Relaxed structures: Ibam Ba2ZnSb2(011) on R3m InSe(0001)

2 cells of Ba2ZnSb2(011) on 8 of InSe(0001), with [100] along [10-10]; the film is strained by +1.9% and −3.3% in the plane and +0.5% along its normal. The learned potential PET-MAD placed the film on the substrate, for up to three pairs of terminations. DFT then relaxed up to 6 Å on each side of the interface, with the rest of the substrate held and the rest of the film rigid, and the same atoms of each slab alone.

The interface (32 Ba, 48 In, 32 Sb, 48 Se and 16 Zn atoms), relaxed in r2SCAN+rVV10:
176
Lattice="0 6.9663 0 -16.088 0 0 0 0 61.44" pbc="T T F"
Se -16.083 0.006 6.597
Se -12.061 0.006 6.597
Se -8.039 0.006 6.597
Se -4.017 0.006 6.597
Se -14.072 3.489 6.597
Se -10.05 3.489 6.597
Se -6.028 3.489 6.597
Se -2.006 3.489 6.597
In -16.083 2.328 7.87
In -12.061 2.328 7.87
In -8.039 2.328 7.87
In -4.017 2.328 7.87
In -14.072 5.812 7.87
In -10.05 5.812 7.87
In -6.028 5.812 7.87
In -2.006 5.812 7.87
In -12.066 2.322 10.665
In -8.044 2.322 10.665
In -4.022 2.322 10.665
In 0 2.322 10.665
In -14.077 5.805 10.665
In -10.055 5.805 10.665
In -6.033 5.805 10.665
In -2.011 5.805 10.665
Se -12.066 0 11.936
Se -8.044 0 11.936
Se -4.022 0 11.936
Se 0 0 11.936
Se -14.077 3.483 11.936
Se -10.055 3.483 11.936
Se -6.033 3.483 11.936
Se -2.011 3.483 11.936
Se -12.066 2.322 15.04
Se -8.044 2.322 15.04
Se -4.022 2.322 15.04
Se 0 2.322 15.04
Se -14.077 5.805 15.04
Se -10.055 5.805 15.04
Se -6.033 5.805 15.04
Se -2.011 5.805 15.04
In -14.077 1.161 16.31
In -10.055 1.161 16.31
In -6.033 1.161 16.31
In -2.011 1.161 16.31
In -12.066 4.644 16.31
In -8.044 4.644 16.31
In -4.022 4.644 16.31
In 0 4.644 16.31
In -14.077 1.161 19.098
In -10.055 1.161 19.098
In -6.033 1.161 19.098
In -2.011 1.161 19.098
In -12.066 4.644 19.098
In -8.044 4.644 19.098
In -4.022 4.644 19.098
In 0 4.644 19.098
Se -12.066 2.322 20.368
Se -8.044 2.322 20.368
Se -4.022 2.322 20.368
Se 0 2.322 20.368
Se -14.077 5.805 20.368
Se -10.055 5.805 20.368
Se -6.033 5.805 20.368
Se -2.011 5.805 20.368
Se -14.077 1.161 23.472
Se -10.055 1.161 23.472
Se -6.033 1.161 23.472
Se -2.011 1.161 23.472
Se -12.066 4.644 23.472
Se -8.044 4.644 23.472
Se -4.022 4.644 23.472
Se 0 4.644 23.472
In -12.054 0 24.712
In -10.065 3.479 24.745
In -6.034 3.509 24.696
In -4.01 6.959 24.738
In -0.016 6.96 24.718
In -14.08 3.483 24.757
In -1.995 3.475 24.753
In -8.057 6.957 24.75
In -6.041 3.608 27.446
In -12.048 0.005 27.472
In -9.951 3.509 27.534
In -0.02 6.919 27.474
In -3.948 6.951 27.535
In -14.069 3.507 27.577
In -2.022 3.464 27.557
In -8.112 6.949 27.561
Se -6.026 1.24 28.609
Se -14.091 1.124 28.749
Se -12.02 4.662 28.794
Se -1.98 1.127 28.864
Se -10.082 1.19 28.852
Se -4.013 4.64 28.856
Se -0.005 4.647 28.866
Se -7.991 4.666 28.921
Ba -5.643 2.673 31.533
Ba -13.681 6.128 31.5
Sb -5.923 6.145 31.566
Sb -13.88 2.693 31.716
Zn -0.1 3.664 32.248
Zn -8.156 0.204 32.274
Ba -10.682 2.695 32.718
Ba -2.68 6.195 32.7
Sb -2.426 2.715 32.933
Sb -10.466 6.179 32.947
Sb -15.717 5.551 34.317
Sb -7.639 2.048 34.352
Ba -15.231 1.981 34.802
Ba -7.186 5.456 34.787
Zn -9.828 0.599 35.207
Zn -1.786 4.101 35.196
Ba -4.321 2.05 35.924
Ba -12.38 5.526 35.904
Sb -11.985 2.08 36.128
Sb -3.945 5.57 36.121
Sb -1.191 2.654 37.514
Sb -9.235 6.137 37.514
Ba -8.849 2.685 37.692
Ba -0.805 6.168 37.692
Zn -11.419 0.631 38.372
Zn -3.375 4.114 38.372
Ba -13.992 2.685 39.082
Ba -5.948 6.168 39.082
Sb -5.56 2.69 39.255
Sb -13.604 6.173 39.255
Sb -10.822 2.038 40.661
Sb -2.778 5.521 40.661
Ba -2.383 2.043 40.831
Ba -10.427 5.527 40.831
Zn -13.008 0.611 41.539
Zn -4.964 4.094 41.539
Ba -7.537 2.046 42.219
Ba -15.581 5.53 42.219
Sb -15.189 2.077 42.401
Sb -7.145 5.56 42.401
Sb -4.323 2.654 43.802
Sb -12.367 6.137 43.802
Ba -11.981 2.685 43.98
Ba -3.937 6.168 43.98
Zn -14.551 0.631 44.66
Zn -6.507 4.114 44.66
Ba -1.036 2.685 45.37
Ba -9.08 6.168 45.37
Sb -8.691 2.69 45.543
Sb -0.647 6.173 45.543
Sb -13.954 2.038 46.948
Sb -5.91 5.521 46.948
Ba -5.515 2.043 47.119
Ba -13.559 5.527 47.119
Zn -0.052 0.611 47.826
Zn -8.096 4.094 47.826
Ba -10.668 2.046 48.507
Ba -2.624 5.53 48.507
Sb -2.233 2.077 48.689
Sb -10.277 5.56 48.689
Sb -7.455 2.654 50.09
Sb -15.499 6.137 50.09
Ba -15.1 2.682 50.266
Ba -7.056 6.165 50.266
Zn -1.605 0.64 50.962
Zn -9.649 4.123 50.962
Ba -4.244 2.768 51.505
Ba -12.288 6.251 51.505
Sb -11.787 2.701 51.919
Sb -3.743 6.184 51.919
Sb -0.942 2.03 53.212
Sb -8.986 5.513 53.212
Ba -8.598 2.042 53.393
Ba -0.555 5.525 53.393
Zn -3.267 1.111 54.026
Zn -11.311 4.594 54.026
Ba -13.823 2.116 54.706
Ba -5.779 5.6 54.706
Sb -5.452 2.093 54.906
Sb -13.496 5.576 54.906

The strained slab of Ibam Ba2ZnSb2(011) alone (32 Ba, 32 Sb and 16 Zn atoms), relaxed in r2SCAN+rVV10:
80
Lattice="0 6.9663 0 -16.088 0 0 0 0 38.4" pbc="T T F"
Sb -14.149 2.544 7.436
Sb -6.104 6.029 7.436
Ba -5.844 2.516 7.559
Ba -13.887 5.997 7.56
Zn -8.323 0.042 8.249
Zn -0.281 3.524 8.249
Ba -10.979 2.611 8.917
Ba -2.935 6.095 8.917
Sb -2.615 2.632 9.051
Sb -10.658 6.114 9.051
Sb -7.82 1.975 10.393
Sb -15.863 5.458 10.393
Ba -15.366 1.912 10.793
Ba -7.322 5.395 10.793
Zn -9.961 0.521 11.307
Zn -1.917 4.004 11.307
Ba -4.499 1.996 12.025
Ba -12.542 5.479 12.025
Sb -12.135 2.026 12.232
Sb -4.091 5.509 12.232
Sb -1.323 2.582 13.601
Sb -9.367 6.065 13.601
Ba -8.981 2.613 13.779
Ba -0.937 6.096 13.779
Zn -11.551 0.559 14.459
Zn -3.507 4.042 14.459
Ba -14.124 2.613 15.169
Ba -6.08 6.096 15.169
Sb -5.692 2.618 15.342
Sb -13.736 6.101 15.342
Sb -10.954 1.966 16.747
Sb -2.91 5.449 16.747
Ba -2.515 1.972 16.918
Ba -10.559 5.455 16.918
Zn -13.14 0.538 17.625
Zn -5.096 4.022 17.625
Ba -7.669 1.974 18.306
Ba -15.713 5.458 18.306
Sb -15.321 2.005 18.487
Sb -7.277 5.488 18.487
Sb -4.455 2.582 19.889
Sb -12.499 6.065 19.889
Ba -12.113 2.613 20.066
Ba -4.069 6.096 20.066
Zn -14.683 0.559 20.747
Zn -6.639 4.042 20.747
Ba -1.168 2.613 21.457
Ba -9.212 6.096 21.457
Sb -8.823 2.618 21.629
Sb -0.779 6.101 21.629
Sb -14.086 1.966 23.035
Sb -6.042 5.449 23.035
Ba -5.647 1.972 23.206
Ba -13.691 5.455 23.206
Zn -0.184 0.538 23.913
Zn -8.228 4.022 23.913
Ba -10.8 1.974 24.594
Ba -2.756 5.458 24.594
Sb -2.365 2.005 24.775
Sb -10.409 5.488 24.775
Sb -7.587 2.582 26.176
Sb -15.63 6.065 26.176
Ba -15.232 2.61 26.353
Ba -7.188 6.093 26.353
Zn -1.737 0.568 27.048
Zn -9.781 4.051 27.048
Ba -4.376 2.696 27.591
Ba -12.42 6.179 27.591
Sb -11.919 2.629 28.006
Sb -3.875 6.112 28.006
Sb -1.074 1.958 29.299
Sb -9.118 5.441 29.299
Ba -8.73 1.97 29.48
Ba -0.686 5.453 29.48
Zn -3.399 1.039 30.113
Zn -11.443 4.522 30.113
Ba -13.955 2.045 30.793
Ba -5.911 5.528 30.793
Sb -5.584 2.021 30.993
Sb -13.628 5.504 30.993
